Relaxed crystal structures

Rb2KBiF6 (Fm-3m), relaxed in r2SCAN:
{"group": "Fm-3m", "cell": {"a": 9.489}, "sites": [["Rb", "8c", 0.25, 0.25, 0.25], ["K", "4a", 0, 0, 0], ["Bi", "4b", 0.5, 0.5, 0.5], ["F", "24e", 0.2634, 0, 0]]}

BiAu3F6 (Im-3m), relaxed in r2SCAN:
{"group": "Im-3m", "cell": {"a": 8.459}, "sites": [["Bi", "2a", 0, 0, 0], ["Au", "6b", 0, 0.5, 0.5], ["F", "12e", 0.2639, 0, 0]]}
